Relaxed crystal structures

BiPo3Te2 (P-3m1), relaxed in r2SCAN+D4:
{"group": "P-3m1", "cell": {"a": 4.521, "c": 23.71}, "sites": [["Te", "1a", 0, 0, 0], ["Po", "2d", "1/3", "2/3", 0.1673], ["Bi", "2d", "1/3", "2/3", 0.4173], ["Te", "1b", 0, 0, 0.5], ["Po", "2c", 0, 0, 0.2499], ["Te", "2d", "1/3", "2/3", 0.6558], ["Po", "2d", "1/3", "2/3", 0.916]]}

HfTe (P-3m1), relaxed in r2SCAN+D4:
{"group": "P-3m1", "cell": {"a": 3.681, "c": 23.851}, "sites": [["Te", "1a", 0, 0, 0], ["Hf", "2d", "1/3", "2/3", 0.0873], ["Te", "2d", "1/3", "2/3", 0.8311], ["Hf", "2d", "1/3", "2/3", 0.2515], ["Te", "2c", 0, 0, 0.3335], ["Hf", "2d", "1/3", "2/3", 0.4142], ["Te", "1b", 0, 0, 0.5]]}

Ir3SbTe2 (P-3m1), relaxed in r2SCAN+D4:
{"group": "P-3m1", "cell": {"a": 3.962, "c": 17.95}, "sites": [["Sb", "1a", 0, 0, 0], ["Ir", "2d", "1/3", "2/3", 0.0854], ["Te", "2d", "1/3", "2/3", 0.8385], ["Ir", "2d", "1/3", "2/3", 0.2408], ["Te", "2c", 0, 0, 0.3229], ["Ir", "2d", "1/3", "2/3", 0.3959], ["Sb", "1b", 0, 0, 0.5]]}

GeIr3Te2 (P-3m1), relaxed in r2SCAN+D4:
{"group": "P-3m1", "cell": {"a": 4.03, "c": 15.966}, "sites": [["Ge", "1a", 0, 0, 0], ["Ir", "2d", "1/3", "2/3", 0.0612], ["Te", "2d", "1/3", "2/3", 0.8397], ["Ir", "2d", "1/3", "2/3", 0.2475], ["Te", "2c", 0, 0, 0.3273], ["Ir", "2d", "1/3", "2/3", 0.4446], ["Ge", "1b", 0, 0, 0.5]]}

Ta3NbTe8 (P-3m1), relaxed in r2SCAN+D4:
{"group": "P-3m1", "cell": {"a": 3.706, "c": 27.993}, "sites": [["Nb", "1a", 0, 0, 0], ["Te", "2d", "1/3", "2/3", 0.0647], ["Te", "2d", "1/3", "2/3", 0.8148], ["Ta", "2c", 0, 0, 0.2492], ["Te", "2d", "1/3", "2/3", 0.3134], ["Te", "2d", "1/3", "2/3", 0.5641], ["Ta", "1b", 0, 0, 0.5]]}

HfIr3Te2 (P-3m1), relaxed in r2SCAN+D4:
{"group": "P-3m1", "cell": {"a": 4.232, "c": 15.468}, "sites": [["Hf", "1a", 0, 0, 0], ["Ir", "2d", "1/3", "2/3", 0.0687], ["Te", "2d", "1/3", "2/3", 0.8413], ["Ir", "2d", "1/3", "2/3", 0.249], ["Te", "2c", 0, 0, 0.3179], ["Ir", "2d", "1/3", "2/3", 0.4348], ["Hf", "1b", 0, 0, 0.5]]}

ScIr3Te2 (P-3m1), relaxed in r2SCAN+D4:
{"group": "P-3m1", "cell": {"a": 4.196, "c": 15.265}, "sites": [["Sc", "1a", 0, 0, 0], ["Ir", "2d", "1/3", "2/3", 0.0655], ["Te", "2d", "1/3", "2/3", 0.8485], ["Ir", "2d", "1/3", "2/3", 0.2471], ["Te", "2c", 0, 0, 0.3204], ["Ir", "2d", "1/3", "2/3", 0.4339], ["Sc", "1b", 0, 0, 0.5]]}

LuIr3Te2 (P-3m1), relaxed in r2SCAN+D4:
{"group": "P-3m1", "cell": {"a": 4.19, "c": 16.096}, "sites": [["Lu", "1a", 0, 0, 0], ["Ir", "2d", "1/3", "2/3", 0.0803], ["Te", "2d", "1/3", "2/3", 0.8434], ["Ir", "2d", "1/3", "2/3", 0.2491], ["Te", "2c", 0, 0, 0.3204], ["Ir", "2d", "1/3", "2/3", 0.422], ["Lu", "1b", 0, 0, 0.5]]}

LuHfIr6Te4 (P-3m1), relaxed in r2SCAN+D4:
{"group": "P-3m1", "cell": {"a": 4.231, "c": 15.71}, "sites": [["Lu", "1a", 0, 0, 0], ["Ir", "2d", "1/3", "2/3", 0.0833], ["Te", "2d", "1/3", "2/3", 0.845], ["Ir", "2d", "1/3", "2/3", 0.2552], ["Te", "2c", 0, 0, 0.3202], ["Ir", "2d", "1/3", "2/3", 0.4359], ["Hf", "1b", 0, 0, 0.5]]}
